Relaxed structures: Cmcm ZrSi2(010) on Cmcm HfSi2(010)

1 cell of ZrSi2(010) on 1 of HfSi2(010), with [001] along [001]; the film is strained by −0.7% and −0.9% in the plane and +0.8% along its normal. The learned potential PET-MAD placed the film on the substrate, for up to three pairs of terminations. DFT then relaxed up to 6 Å on each side of the interface, with the rest of the substrate held and the rest of the film rigid, and the same atoms of each slab alone.

The interface (4 Hf, 16 Si and 4 Zr atoms), relaxed in r2SCAN+rVV10:
24
Lattice="3.6382 0 0 0 3.6495 0 0 0 40.32" pbc="T T F"
Si 2.729 0.003 6.667
Si 0.906 1.823 6.658
Hf 2.728 1.822 8.812
Si 0.909 3.647 9.472
Si 2.729 0 11.05
Hf 0.91 1.825 11.808
Si 0.91 0 13.908
Si 2.729 1.825 13.91
Hf 2.729 3.649 16.01
Si 0.91 1.824 16.793
Si 2.73 1.824 18.331
Hf 0.911 3.648 19.006
Zr 2.731 1.823 21.071
Si 0.911 3.648 21.766
Si 2.731 3.648 23.302
Zr 0.912 1.823 24.142
Si 2.731 1.823 26.292
Si 0.912 3.648 26.291
Zr 2.731 3.648 28.439
Si 0.911 1.823 29.253
Si 2.729 1.821 30.81
Zr 0.911 3.645 31.565
Si 0.913 1.824 33.749
Si 2.727 3.643 33.75

The slab of Cmcm HfSi2(010) alone (4 Hf and 8 Si atoms), relaxed in r2SCAN+rVV10:
12
Lattice="3.6382 0 0 0 3.6495 0 0 0 25.6" pbc="T T F"
Si 2.729 0.003 6.73
Si 0.906 1.823 6.721
Hf 2.728 1.822 8.875
Si 0.909 3.647 9.535
Si 2.729 0 11.113
Hf 0.91 1.825 11.871
Si 0.91 0 13.971
Si 2.729 1.825 13.973
Hf 2.729 0 16.065
Si 0.91 1.825 16.925
Si 2.729 1.825 18.782
Hf 0.91 0 18.932

The strained slab of Cmcm ZrSi2(010) alone (8 Si and 4 Zr atoms), relaxed in r2SCAN+rVV10:
12
Lattice="3.6382 0 0 0 3.6495 0 0 0 25.6" pbc="T T F"
Zr 2.733 1.822 6.483
Si 0.913 3.647 6.913
Si 2.733 3.647 8.58
Zr 0.914 1.822 9.475
Si 2.733 1.822 11.609
Si 0.914 3.647 11.608
Zr 2.733 3.647 13.756
Si 0.914 1.822 14.569
Si 2.732 1.82 16.127
Zr 0.913 3.644 16.882
Si 0.915 1.823 19.066
Si 2.729 3.642 19.067

The interface (4 Hf, 16 Si and 4 Zr atoms), relaxed in r2SCAN+rVV10:
24
Lattice="3.6382 0 0 0 3.6495 0 0 0 40.32" pbc="T T F"
Si 2.729 0.003 6.691
Si 0.906 1.823 6.682
Hf 2.728 1.822 8.836
Si 0.909 3.647 9.496
Si 2.729 0 11.074
Hf 0.91 1.825 11.832
Si 0.91 0 13.932
Si 2.729 1.825 13.934
Hf 2.729 3.649 16.03
Si 0.91 1.824 16.785
Si 2.73 1.824 18.341
Hf 0.911 3.649 19.092
Si 0.911 1.824 21.195
Si 2.731 3.649 21.208
Zr 2.731 1.824 23.34
Si 0.912 3.649 24.177
Si 2.731 3.649 25.707
Zr 0.912 1.824 26.52
Si 2.731 1.824 28.668
Si 0.912 3.648 28.667
Zr 2.73 3.647 30.786
Si 0.911 1.822 31.706
Si 2.729 1.82 33.398
Zr 0.908 3.647 33.744

The strained slab of Cmcm ZrSi2(010) alone (8 Si and 4 Zr atoms), relaxed in r2SCAN+rVV10:
12
Lattice="3.6382 0 0 0 3.6495 0 0 0 25.6" pbc="T T F"
Si 0.915 1.824 6.503
Si 2.734 3.648 6.51
Zr 2.734 1.824 8.757
Si 0.915 3.648 9.448
Si 2.734 3.649 11.03
Zr 0.915 1.824 11.843
Si 2.734 1.824 13.992
Si 0.915 3.648 13.991
Zr 2.733 3.647 16.11
Si 0.914 1.822 17.03
Si 2.732 1.82 18.721
Zr 0.911 3.647 19.068

The interface (4 Hf, 16 Si and 4 Zr atoms), relaxed in r2SCAN+rVV10:
24
Lattice="3.6382 0 0 0 3.6495 0 0 0 40.96" pbc="T T F"
Si 2.727 1.825 6.71
Hf 0.907 0 7.413
Si 2.725 0.003 9.486
Si 0.908 1.827 9.481
Hf 2.729 1.825 11.596
Si 0.91 0 12.355
Si 2.729 0 13.907
Hf 0.91 1.825 14.665
Si 0.91 0 16.752
Si 2.729 1.825 16.766
Hf 2.73 0.001 18.852
Si 0.911 1.826 19.612
Si 2.731 1.826 21.155
Zr 0.913 0.001 21.961
Si 2.732 0.001 24.108
Si 0.913 1.826 24.096
Zr 2.732 1.826 26.248
Si 0.913 0.001 27.061
Si 2.732 0.001 28.601
Zr 0.913 1.826 29.414
Si 0.911 0.002 31.565
Si 2.731 1.826 31.567
Zr 2.729 0 33.685
Si 0.91 1.824 34.309

The slab of Cmcm HfSi2(010) alone (4 Hf and 8 Si atoms), relaxed in r2SCAN+rVV10:
12
Lattice="3.6382 0 0 0 3.6495 0 0 0 25.92" pbc="T T F"
Si 2.727 1.825 6.537
Hf 0.907 0 7.241
Si 2.725 0.003 9.314
Si 0.908 1.827 9.308
Hf 2.729 1.825 11.424
Si 0.91 0 12.182
Si 2.729 0 13.735
Hf 0.91 1.825 14.493
Si 0.91 0 16.598
Si 2.729 1.825 16.605
Hf 2.729 0 18.693
Si 0.91 1.825 19.302

The strained slab of Cmcm ZrSi2(010) alone (8 Si and 4 Zr atoms), relaxed in r2SCAN+rVV10:
12
Lattice="3.6382 0 0 0 3.6495 0 0 0 26.88" pbc="T T F"
Si 2.735 1.826 6.967
Zr 0.916 0.001 7.575
Si 2.736 0.001 9.713
Si 0.917 1.826 9.704
Zr 2.737 1.827 11.857
Si 0.918 0.002 12.67
Si 2.737 0.002 14.21
Zr 0.918 1.827 15.023
Si 0.916 0.002 17.174
Si 2.736 1.827 17.175
Zr 2.734 0.001 19.294
Si 0.915 1.825 19.918
